Relaxed surfaces of YAlO3 (Pbcm)

Miller indices refer to the conventional cell with roughly a = 5.2 Å, b = 5.3 Å, c = 14.8 Å. A slab's termination, or an adsorbate's site, needn't be the most stable one. Unless it was free, the lattice is the bulk crystal's, which may come from another functional.

A (114) slab (32 Al, 96 O and 32 Y atoms), relaxed in r2SCAN:
160
Lattice="7.4074 0 0 -0.0399 20.9284 0 0 0 25.3955" pbc="T T F"
O 3.61 1.664 7.829
O 7.291 3.509 7.812
O 3.573 6.943 7.771
O 7.291 8.753 7.84
O 3.752 12.188 7.837
O 7.303 19.146 7.797
O 0.039 13.95 7.859
O 3.719 17.36 7.884
O 1.829 10.438 8.463
Y 1.828 7.948 8.637
O 5.583 0.145 8.671
Y 5.632 2.457 8.748
Y 1.923 2.696 8.747
O 1.882 4.961 8.685
O 5.603 5.593 8.744
Y 5.459 7.871 8.658
Y 1.832 12.995 8.673
Y 5.559 13.082 8.741
Y 1.764 18.196 8.655
Y 5.508 18.283 8.724
Al 3.685 0.168 8.825
Al 7.384 5.012 8.798
Al 3.674 5.445 8.8
Al 3.633 10.68 8.836
O 5.472 15.392 8.785
O 1.775 15.873 8.766
O 1.873 20.538 8.767
Al -0.04 20.653 8.812
Al 0.023 10.265 8.85
O 5.547 10.518 8.895
Al -0.024 15.437 8.911
Al 3.671 15.847 8.918
O 0.262 1.425 9.669
O 3.995 3.75 9.675
O 3.575 8.976 9.683
O 0.336 6.68 9.794
O 0.184 11.925 9.801
O 3.373 14.173 9.823
O 7.103 17.126 9.777
O 3.977 19.45 9.879
O 3.488 1.064 10.391
O 7.175 4.118 10.368
O 3.482 6.31 10.386
O 0.132 9.404 10.432
O 3.474 11.517 10.43
O 7.133 19.796 10.403
O 0.155 14.594 10.491
O 3.871 16.708 10.487
O 1.812 18.284 10.946
O 5.559 7.796 10.958
O 5.52 13.009 11.028
Y 5.473 5.368 11.202
Y 1.736 20.716 11.208
O 5.609 2.165 11.308
O 1.9 3.019 11.269
Y 1.66 5.284 11.29
Y 5.531 10.509 11.271
Y 5.319 20.813 11.338
Al 0.033 2.547 11.355
Al 3.733 2.638 11.355
Al 7.383 7.837 11.377
Al 3.724 7.89 11.355
Al 3.692 13.088 11.414
Al -0.014 18.219 11.39
Al 3.651 18.259 11.449
Y 1.8 10.481 11.483
Al 7.374 13.04 11.458
Y 2.005 15.651 11.458
Y 5.706 15.657 11.48
O 1.866 7.93 11.666
O 1.816 13.019 11.809
O 5.521 18.245 11.795
O 0.455 1.069 12.421
O 4.122 4.129 12.409
O 7.195 6.259 12.39
O 3.952 9.426 12.393
O 3.862 14.656 12.436
O 0.173 16.662 12.417
O 7.158 11.459 12.465
O 3.4 19.846 12.459
O 3.963 6.802 12.931
O 0.274 19.343 12.937
O 3.54 1.599 12.979
O 7.259 3.605 12.959
O 7.169 8.835 13.002
O 3.926 12.002 13.005
O 6.999 14.132 12.986
O 3.258 17.192 12.974
O 5.6 0.016 13.6
O 1.898 5.242 13.586
O 1.848 10.331 13.729
Al 0.062 0.002 13.947
Y 1.709 2.61 13.938
Y 5.415 2.604 13.916
Al 3.747 5.221 13.937
Y 1.914 7.78 13.912
Al 3.728 0.042 14.005
Al 0.021 5.172 13.981
Al -0.01 10.371 14.041
Al 3.738 10.424 14.019
Al -0.019 15.623 14.041
Al 3.68 15.714 14.04
Y 5.59 7.752 14.124
Y 2.054 12.977 14.105
O 1.813 15.242 14.127
O 5.512 16.096 14.087
Y 5.762 18.377 14.057
Y 5.648 12.893 14.193
Y 1.937 18.473 14.188
O 5.601 5.252 14.368
O 5.563 10.465 14.437
O 1.862 20.906 14.449
O 7.25 1.553 14.908
O 3.559 3.667 14.905
O 0.24 6.744 14.966
O 3.582 8.857 14.963
O 0.231 11.951 15.01
O 3.946 14.143 15.027
O 0.226 17.197 15.004
O 3.949 19.393 14.993
O 7.104 19.739 15.516
O 4.018 1.135 15.619
O 0.341 4.088 15.573
O 3.53 6.336 15.595
O 3.378 11.581 15.601
O 0.139 9.285 15.712
O 7.126 14.511 15.721
O 3.452 16.836 15.727
Al 0.042 2.414 16.477
Al 3.738 2.824 16.484
O 5.574 7.743 16.501
Al 3.691 7.996 16.545
O 1.939 2.388 16.629
O 5.649 2.869 16.61
Al 0.081 7.581 16.56
Al 0.04 12.816 16.596
Al 3.737 13.249 16.598
Y 1.79 15.565 16.648
Y 5.489 15.804 16.648
Al 0.029 18.093 16.571
Al 3.714 18.536 16.584
O 1.8 18.651 16.628
Y 1.95 0.065 16.74
Y 5.562 5.179 16.654
Y 1.882 5.266 16.722
Y 5.662 10.39 16.737
O 5.518 12.668 16.652
O 1.832 13.3 16.711
O 5.538 18.116 16.725
Y 5.573 20.906 16.672
Y 1.886 10.313 16.759
O 1.884 7.823 16.932
O 7.402 0.901 17.512
O 3.674 4.311 17.536
O 7.369 6.073 17.558
O 3.83 9.508 17.556
O 0.141 11.318 17.624
O 3.83 14.752 17.584
O 0.103 16.597 17.566
O 3.778 20.043 17.598

A (010) slab (16 Al, 48 O and 16 Y atoms), relaxed in r2SCAN:
80
Lattice="5.2308 0 0 0 14.7824 0 0 0 25.4922" pbc="T T F"
O 0.372 1.717 7.801
O 0.372 5.674 7.801
O 2.166 9.337 7.979
O 2.166 12.836 7.979
Y 1.171 3.696 8.54
O 4.268 11.087 8.649
Al 4.119 1.761 8.842
O 4.176 3.696 8.776
Al 4.119 5.63 8.842
Y 1.366 7.416 8.799
O 3.658 7.405 8.805
Y 1.366 14.757 8.799
O 3.658 14.768 8.805
Al 3.718 9.322 8.929
Y 1.25 11.087 8.95
Al 3.718 12.852 8.929
O 2.435 2.08 9.725
O 2.435 5.312 9.725
O 0.128 8.966 9.882
O 0.128 13.208 9.882
O 5.026 1.632 10.387
O 5.026 5.76 10.387
O 2.831 9.536 10.506
O 2.831 12.638 10.506
Y 3.874 3.696 11.116
Al 1.338 1.827 11.364
O 0.982 3.696 11.388
Al 1.338 5.564 11.364
O 1.668 7.406 11.391
Y 3.921 7.43 11.401
O 0.856 11.087 11.379
Y 3.921 14.744 11.401
O 1.668 14.768 11.391
Al 1.253 9.264 11.478
Al 1.253 12.91 11.478
Y 3.866 11.087 11.782
O 2.883 2.118 12.419
O 2.883 5.273 12.419
O 4.977 8.982 12.552
O 4.977 13.192 12.552
O 0.254 1.59 12.94
O 0.254 5.801 12.94
O 2.348 9.51 13.073
O 2.348 12.664 13.073
Y 1.365 3.696 13.711
Al 3.978 1.873 14.014
Al 3.978 5.518 14.014
Y 1.31 0.038 14.091
O 3.562 0.014 14.101
O 4.375 3.696 14.113
Y 1.31 7.353 14.091
O 3.562 7.377 14.101
Al 3.893 9.218 14.128
O 4.249 11.087 14.104
Al 3.893 12.955 14.128
Y 1.357 11.087 14.377
O 2.4 2.144 14.987
O 2.4 5.247 14.987
O 0.204 9.023 15.105
O 0.204 13.151 15.105
O 5.103 1.575 15.61
O 5.103 5.816 15.61
O 2.796 9.471 15.767
O 2.796 12.703 15.767
Y 3.98 3.696 16.542
Al 1.513 1.931 16.563
Al 1.513 5.46 16.563
O 1.573 0.014 16.687
Y 3.865 0.025 16.693
O 1.573 7.377 16.687
Y 3.865 7.366 16.693
Al 1.112 9.152 16.651
O 1.055 11.087 16.716
Al 1.112 13.022 16.651
O 0.962 3.696 16.843
Y 4.059 11.087 16.952
O 3.065 1.946 17.513
O 3.065 5.445 17.513
O 4.859 9.108 17.691
O 4.859 13.065 17.691

A (100) slab (16 Al, 48 O and 16 Y atoms), relaxed in r2SCAN:
80
Lattice="5.2449 0 0 0 14.7824 0 0 0 25.3515" pbc="T T F"
O 0.445 1.947 7.84
O 0.445 5.444 7.84
O 2.177 9.338 7.84
O 2.177 12.835 7.84
O 3.934 0 8.344
O 3.934 7.391 8.344
Y 1.311 0 8.57
Y 1.311 7.391 8.57
Y 1.432 3.696 8.691
Y 1.191 11.087 8.691
Al 4.15 1.778 8.813
Al 4.15 5.613 8.813
Al 3.717 9.169 8.813
Al 3.717 13.004 8.813
O 3.767 3.696 8.865
O 4.1 11.087 8.865
O 2.475 1.539 9.782
O 2.475 5.852 9.782
O 0.147 8.93 9.782
O 0.147 13.243 9.782
O 5.034 1.657 10.382
O 5.034 5.734 10.382
O 2.833 9.049 10.382
O 2.833 13.125 10.382
O 1.271 3.696 10.946
O 1.352 11.087 10.946
Al 1.393 1.845 11.336
Al 1.393 5.546 11.336
Al 1.229 9.236 11.336
Al 1.229 12.938 11.336
Y 3.934 0 11.38
Y 4.213 3.696 11.405
Y 3.934 7.391 11.38
Y 3.654 11.087 11.405
O 1.311 0 11.737
O 1.311 7.391 11.737
O 2.902 2.142 12.423
O 2.902 5.25 12.423
O 4.965 9.533 12.423
O 4.965 12.641 12.423
O 0.28 2.142 12.929
O 0.28 5.25 12.929
O 2.343 9.533 12.929
O 2.343 12.641 12.929
O 3.934 0 13.615
O 3.934 7.391 13.615
Y 1.59 3.696 13.947
Y 1.032 11.087 13.947
Y 1.311 0 13.972
Al 4.016 1.845 14.015
Al 4.016 5.546 14.015
Y 1.311 7.391 13.972
Al 3.851 9.236 14.015
Al 3.851 12.938 14.015
O 3.893 3.696 14.405
O 3.974 11.087 14.405
O 2.412 1.657 14.97
O 2.412 5.734 14.97
O 0.211 9.049 14.97
O 0.211 13.125 14.97
O 5.098 1.539 15.57
O 5.098 5.852 15.57
O 2.77 8.93 15.57
O 2.77 13.243 15.57
Al 1.528 1.778 16.538
O 1.145 3.696 16.486
Al 1.528 5.613 16.538
Al 1.095 9.169 16.538
O 1.478 11.087 16.486
Al 1.095 13.004 16.538
Y 4.054 3.696 16.66
Y 3.813 11.087 16.66
Y 3.934 0 16.781
Y 3.934 7.391 16.781
O 1.311 0 17.008
O 1.311 7.391 17.008
O 3.068 1.947 17.511
O 3.068 5.444 17.511
O 4.799 9.338 17.511
O 4.799 12.835 17.511

A (112) slab (32 Al, 96 O and 32 Y atoms), relaxed in r2SCAN:
160
Lattice="7.4074 0 0 -0.0199 16.5345 0 0 0 29.8669" pbc="T T F"
O 0.076 0.449 7.81
Y 5.868 1.647 8.495
O 3.932 0.558 8.611
Y 1.883 1.411 8.617
O 7.293 5.689 8.609
O 5.722 15.112 8.719
O 3.544 13.663 8.753
O 0.261 2.957 9.046
O 1.924 7.172 9.057
Al 7.362 7.403 9.144
O 5.389 7.451 9.082
Al 3.954 15.361 9.079
O 3.27 3.301 9.154
O 0.083 12.1 9.249
Al 7.291 15.772 9.254
Al 3.637 7.489 9.404
O 1.721 15.715 9.49
Y 1.703 4.886 9.63
O 0.133 9.075 9.799
Y 5.605 13.097 9.785
Y 5.753 5.112 10.03
Y 1.814 13.224 9.975
O 6.855 0.699 10.288
O 3.521 8.942 10.393
O 3.751 6.074 10.512
O 5.488 10.7 10.476
Al 7.387 10.781 10.485
O 5.492 2.885 10.573
O 7.127 14.575 10.714
Al -0.001 2.451 10.845
Al 3.667 2.622 10.846
O 1.883 1.889 10.89
O 7.168 6.848 10.947
Al 3.732 10.718 10.941
O 1.902 10.924 10.923
O 3.997 15.248 10.937
O 0.34 4.246 11.332
O 3.95 12.536 11.312
Y 5.582 8.482 11.358
Y 1.582 8.367 11.476
Y 2.085 16.343 11.755
O 7.28 12.235 11.949
O 3.392 3.958 11.977
Y 5.669 16.334 11.954
O 1.892 13.944 12.116
O 4.042 1.35 12.224
O 7.185 9.678 12.305
O 5.552 5.392 12.436
Al 3.635 5.791 12.369
O 1.833 6.244 12.415
Al 0.018 5.787 12.453
Al 0.045 14.007 12.474
Al 3.745 13.975 12.479
O 7.176 1.957 12.621
O 3.922 10.257 12.658
O 4.124 7.553 12.948
O 5.576 14.119 12.899
O 0.252 15.846 12.992
Y 1.81 11.547 13.174
Y 1.814 3.279 13.338
Y 5.543 3.336 13.277
Y 5.67 11.539 13.28
O 3.42 15.588 13.494
O 7.163 7.275 13.601
O 1.857 8.949 13.674
O 1.9 1.159 14.035
O 0.21 4.67 13.953
O 3.403 12.92 13.986
Al 0.069 0.788 14.143
Al 3.759 0.792 14.127
Al -0.003 9.104 14.114
Al 3.691 9.096 14.059
O 3.447 5.251 14.22
O 5.606 0.426 14.261
O 0.299 13.505 14.307
O 5.562 9.226 14.453
O 3.968 2.591 14.644
O 0.277 10.892 14.62
Y 5.327 6.695 14.741
Y 1.714 6.72 14.755
Y 2.02 14.735 15.112
Y 5.814 14.759 15.126
O 7.193 2.329 15.223
O 3.457 10.562 15.247
O 5.579 12.228 15.414
O 5.555 4.494 15.606
O 3.434 7.949 15.56
O 0.286 16.203 15.647
Al -0.005 4.128 15.739
Al 3.685 4.132 15.724
O 1.854 3.761 15.832
Al 0.042 12.358 15.808
Al 3.736 12.35 15.753
O 3.543 0.25 15.914
O 0.331 8.535 15.881
O 1.877 12.505 16.193
O 3.977 14.179 16.266
O 0.314 5.867 16.373
Y 1.939 1.641 16.529
Y 5.618 1.584 16.59
Y 5.471 9.916 16.586
Y 1.923 9.908 16.692
O 3.482 5.609 16.875
O 7.017 13.902 16.919
O 5.565 7.335 16.967
O 3.985 2.963 17.246
O 7.219 11.197 17.209
Al 3.688 7.447 17.393
Al 7.396 7.479 17.387
Al 3.715 15.667 17.413
O 5.589 16.063 17.431
O 1.9 15.211 17.452
Al 0.098 15.664 17.498
O 7.119 3.57 17.643
O 3.956 11.776 17.562
O 1.842 7.51 17.751
O 0.361 0.961 17.89
Y 5.472 5.12 17.913
O 3.861 9.219 17.918
Y 1.649 5.111 18.112
Y 2.151 13.088 18.39
O 3.414 0.674 18.535
Y 5.559 12.972 18.509
O 7.191 8.919 18.555
O 7.144 6.206 18.93
O 1.832 10.53 18.944
Al 0.002 10.736 18.926
O 3.973 14.606 18.92
Al 0.087 2.298 19.021
Al 3.755 2.468 19.022
O 1.87 3.031 18.977
O 4.014 6.879 19.153
O 5.669 2.035 19.294
Al 3.754 10.674 19.382
O 5.653 10.754 19.391
O -0.017 15.38 19.355
O 0.212 12.513 19.474
O 4.306 4.221 19.578
Y 5.388 16.342 19.837
Y 1.92 8.23 19.892
Y 5.536 8.357 20.082
O 3.6 12.38 20.068
Y 2.05 0.034 20.237
O 2.013 5.739 20.377
Al 0.096 13.965 20.463
Al 3.85 5.683 20.613
O 3.651 9.354 20.618
O 0.484 1.619 20.712
Al 3.779 14.051 20.723
O 3.492 1.963 20.821
Al 7.187 6.094 20.788
O 5.752 14.003 20.785
O 1.81 14.282 20.81
O 5.419 6.342 21.148
O 0.189 7.791 21.114
Y 1.87 3.509 21.25
O 7.229 4.362 21.256
O 3.848 15.765 21.258
Y 5.293 3.273 21.372
O 3.678 4.471 22.057

A (100) slab (16 Al, 48 O and 16 Y atoms), relaxed in r2SCAN:
80
Lattice="5.2449 0 0 0 14.7824 0 0 0 25.3947" pbc="T T F"
O 4.825 1.802 7.845
O 4.825 5.59 7.845
O 3.042 9.193 7.845
O 3.042 12.981 7.845
O 1.518 3.696 8.316
O 1.104 11.087 8.316
Y 3.838 3.696 8.518
Y 4.03 11.087 8.518
Y 3.934 0 8.767
Al 1.109 1.931 8.829
Al 1.109 5.46 8.829
Y 3.934 7.391 8.767
Al 1.514 9.323 8.829
Al 1.514 12.851 8.829
O 1.311 0 8.897
O 1.311 7.391 8.897
O 2.788 2.019 9.785
O 2.788 5.372 9.785
O 5.079 9.41 9.785
O 5.079 12.764 9.785
O 0.237 2.097 10.408
O 0.237 5.294 10.408
O 2.386 9.489 10.408
O 2.386 12.685 10.408
O 3.934 0 11.006
O 3.934 7.391 11.006
Y 1.311 0 11.288
Y 1.311 7.391 11.288
Al 3.923 1.833 11.397
Y 1.527 3.696 11.395
Al 3.923 5.558 11.397
Al 3.944 9.224 11.397
Y 1.096 11.087 11.395
Al 3.944 12.949 11.397
O 3.781 3.696 11.755
O 4.086 11.087 11.755
O 2.35 1.583 12.437
O 2.35 5.808 12.437
O 0.273 8.975 12.437
O 0.273 13.199 12.437
O 4.972 1.583 12.957
O 4.972 5.808 12.957
O 2.895 8.975 12.957
O 2.895 13.199 12.957
O 1.159 3.696 13.639
O 1.464 11.087 13.639
Al 1.301 1.833 13.998
Y 4.149 3.696 14
Al 1.301 5.558 13.998
Al 1.322 9.224 13.998
Y 3.718 11.087 14
Al 1.322 12.949 13.998
Y 3.934 0 14.107
Y 3.934 7.391 14.107
O 1.311 0 14.389
O 1.311 7.391 14.389
O 2.859 2.097 14.986
O 2.859 5.294 14.986
O 5.008 9.489 14.986
O 5.008 12.685 14.986
O 0.165 2.019 15.609
O 0.165 5.372 15.609
O 2.457 9.41 15.609
O 2.457 12.764 15.609
O 3.934 0 16.498
O 3.934 7.391 16.498
Y 1.311 0 16.628
Al 3.731 1.931 16.566
Al 3.731 5.46 16.566
Y 1.311 7.391 16.628
Al 4.136 9.323 16.566
Al 4.136 12.851 16.566
Y 1.215 3.696 16.877
Y 1.407 11.087 16.877
O 4.141 3.696 17.079
O 3.727 11.087 17.079
O 2.203 1.802 17.549
O 2.203 5.59 17.549
O 0.42 9.193 17.549
O 0.42 12.981 17.549

A (010) slab (24 Al, 72 O and 24 Y atoms), relaxed in r2SCAN with the first 48 atoms held:
120
Lattice="5.2308 0 0 0 14.7824 0 0 0 30.7371" pbc="T T F"
O 2.82 2.16 12.498
O 2.82 5.231 12.498
O 5.047 8.935 12.597
O 5.047 13.238 12.597
O 0.183 1.544 12.895
O 0.183 5.847 12.895
O 2.41 9.551 12.994
O 2.41 12.623 12.994
Y 1.357 3.696 13.779
Al 3.931 1.846 14.001
Al 3.931 5.545 14.001
O 4.352 11.087 13.996
Y 1.289 0 14.057
O 3.514 0 14.057
O 4.352 3.696 14.118
Y 1.289 7.391 14.057
O 3.514 7.391 14.057
Al 3.931 9.237 14.114
Al 3.931 12.936 14.114
Y 1.357 11.087 14.336
O 2.41 2.16 15.12
O 2.41 5.231 15.12
O 0.183 8.935 15.22
O 0.183 13.238 15.22
O 5.047 1.544 15.517
O 5.047 5.847 15.517
O 2.82 9.551 15.617
O 2.82 12.623 15.617
Y 3.874 3.696 16.401
Al 1.3 1.846 16.623
Al 1.3 5.545 16.623
O 0.878 11.087 16.619
O 1.717 0 16.68
Y 3.942 0 16.68
O 0.878 3.696 16.741
O 1.717 7.391 16.68
Y 3.942 7.391 16.68
Al 1.3 9.237 16.737
Al 1.3 12.936 16.737
Y 3.874 11.087 16.959
O 2.82 2.16 17.743
O 2.82 5.231 17.743
O 5.047 8.935 17.842
O 5.047 13.238 17.842
O 0.183 1.544 18.14
O 0.183 5.847 18.14
O 2.41 9.551 18.239
O 2.41 12.623 18.239
O 0.388 1.727 7.811
O 0.388 5.664 7.811
O 2.16 9.329 7.964
O 2.16 12.845 7.964
Y 1.175 3.696 8.558
O 4.274 11.087 8.633
O 3.657 0 8.78
Al 4.12 1.77 8.842
O 4.163 3.696 8.772
Al 4.12 5.622 8.842
Y 1.372 7.407 8.809
O 3.657 7.391 8.78
Y 1.372 14.767 8.809
Al 3.719 9.311 8.906
Y 1.258 11.087 8.93
Al 3.719 12.863 8.906
O 2.437 2.094 9.767
O 2.437 5.297 9.767
O 0.122 8.95 9.891
O 0.122 13.223 9.891
O 5.017 1.636 10.384
O 5.017 5.756 10.384
O 2.835 9.529 10.471
O 2.835 12.645 10.471
Y 3.855 3.696 11.138
O 0.853 11.087 11.344
Al 1.316 1.836 11.382
O 0.944 3.696 11.425
Al 1.316 5.556 11.382
O 1.69 7.395 11.385
Y 3.937 7.433 11.417
Y 3.937 14.74 11.417
O 1.69 14.779 11.385
Al 1.275 9.266 11.462
Al 1.275 12.908 11.462
Y 3.863 11.087 11.739
Y 1.367 3.696 18.998
Y 1.293 0.042 19.32
Al 3.956 1.874 19.275
Al 3.956 5.517 19.275
Y 1.293 7.349 19.32
O 4.287 11.087 19.312
O 3.541 0.004 19.352
O 4.378 3.696 19.393
O 3.541 7.387 19.352
Al 3.914 9.227 19.356
Al 3.914 12.947 19.356
Y 1.376 11.087 19.599
O 2.396 2.138 20.266
O 2.396 5.253 20.266
O 0.213 9.027 20.353
O 0.213 13.147 20.353
O 5.109 1.559 20.846
O 5.109 5.832 20.846
O 2.794 9.485 20.971
O 2.794 12.688 20.971
Al 1.512 1.919 21.831
Y 3.973 3.696 21.807
Al 1.512 5.472 21.831
Y 3.859 0.016 21.928
Y 3.859 7.375 21.928
Al 1.11 9.161 21.895
Al 1.11 13.013 21.895
O 1.574 0 21.957
O 1.574 7.391 21.957
O 1.068 11.087 21.965
O 0.956 3.696 22.104
Y 4.056 11.087 22.179
O 3.071 1.938 22.773
O 3.071 5.453 22.773
O 4.843 9.119 22.926
O 4.843 13.055 22.926

A (100) slab (24 Al, 72 O and 24 Y atoms), relaxed in r2SCAN with the first 52 atoms held:
120
Lattice="5.2449 0 0 0 14.7824 0 0 0 30.5822" pbc="T T F"
O 1.311 0 11.777
O 1.311 7.391 11.777
O 2.871 2.16 12.471
O 2.871 5.231 12.471
O 4.997 9.551 12.471
O 4.997 12.623 12.471
O 0.248 2.16 12.881
O 0.248 5.231 12.881
O 2.374 9.551 12.881
O 2.374 12.623 12.881
O 3.934 0 13.574
O 3.934 7.391 13.574
Y 1.59 3.696 13.934
Y 1.032 11.087 13.934
Y 1.311 0 14.002
Al 3.99 1.846 13.991
Al 3.99 5.545 13.991
Y 1.311 7.391 14.002
Al 3.877 9.237 13.991
Al 3.877 12.936 13.991
O 3.873 3.696 14.413
O 3.995 11.087 14.413
O 2.474 1.544 15.108
O 2.474 5.847 15.108
O 0.149 8.935 15.108
O 0.149 13.238 15.108
O 5.096 1.544 15.474
O 5.096 5.847 15.474
O 2.771 8.935 15.474
O 2.771 13.238 15.474
O 1.25 3.696 16.169
O 1.372 11.087 16.169
Y 3.934 0 16.58
Al 1.368 1.846 16.591
Y 4.212 3.696 16.648
Al 1.368 5.545 16.591
Y 3.934 7.391 16.58
Al 1.254 9.237 16.591
Y 3.655 11.087 16.648
Al 1.254 12.936 16.591
O 1.311 0 17.008
O 1.311 7.391 17.008
O 2.871 2.16 17.701
O 2.871 5.231 17.701
O 4.997 9.551 17.701
O 4.997 12.623 17.701
O 0.248 2.16 18.112
O 0.248 5.231 18.112
O 2.374 9.551 18.112
O 2.374 12.623 18.112
O 3.934 0 18.805
O 3.934 7.391 18.805
O 0.455 1.945 7.839
O 0.455 5.446 7.839
O 2.167 9.336 7.839
O 2.167 12.837 7.839
O 3.934 0 8.334
O 3.934 7.391 8.334
Y 1.311 0 8.58
Y 1.311 7.391 8.58
Y 1.434 3.696 8.691
Y 1.189 11.087 8.691
Al 4.154 1.778 8.808
Al 4.154 5.613 8.808
Al 3.713 9.169 8.808
Al 3.713 13.004 8.808
O 3.762 3.696 8.853
O 4.105 11.087 8.853
O 2.485 1.524 9.807
O 2.485 5.867 9.807
O 0.137 8.915 9.807
O 0.137 13.259 9.807
O 5.038 1.654 10.371
O 5.038 5.737 10.371
O 2.829 9.045 10.371
O 2.829 13.129 10.371
O 1.28 3.696 10.929
O 1.342 11.087 10.929
Al 1.384 1.844 11.346
Al 1.384 5.547 11.346
Al 1.239 9.235 11.346
Al 1.239 12.939 11.346
Y 3.934 0 11.364
Y 4.214 3.696 11.416
Y 3.934 7.391 11.364
Y 3.654 11.087 11.416
Y 1.311 0 19.218
Al 4.006 1.844 19.236
Y 1.591 3.696 19.166
Al 4.006 5.547 19.236
Y 1.311 7.391 19.218
Al 3.861 9.235 19.236
Y 1.031 11.087 19.166
Al 3.861 12.939 19.236
O 3.903 3.696 19.653
O 3.964 11.087 19.653
O 2.416 1.654 20.212
O 2.416 5.737 20.212
O 0.207 9.045 20.212
O 0.207 13.129 20.212
O 5.108 1.524 20.776
O 5.108 5.867 20.776
O 2.76 8.915 20.776
O 2.76 13.259 20.776
O 1.14 3.696 21.729
O 1.483 11.087 21.729
Al 1.532 1.778 21.775
Al 1.532 5.613 21.775
Al 1.09 9.169 21.775
Al 1.09 13.004 21.775
Y 4.056 3.696 21.891
Y 3.811 11.087 21.891
Y 3.934 0 22.003
Y 3.934 7.391 22.003
O 1.311 0 22.248
O 1.311 7.391 22.248
O 3.078 1.945 22.743
O 3.078 5.446 22.743
O 4.79 9.336 22.743
O 4.79 12.837 22.743
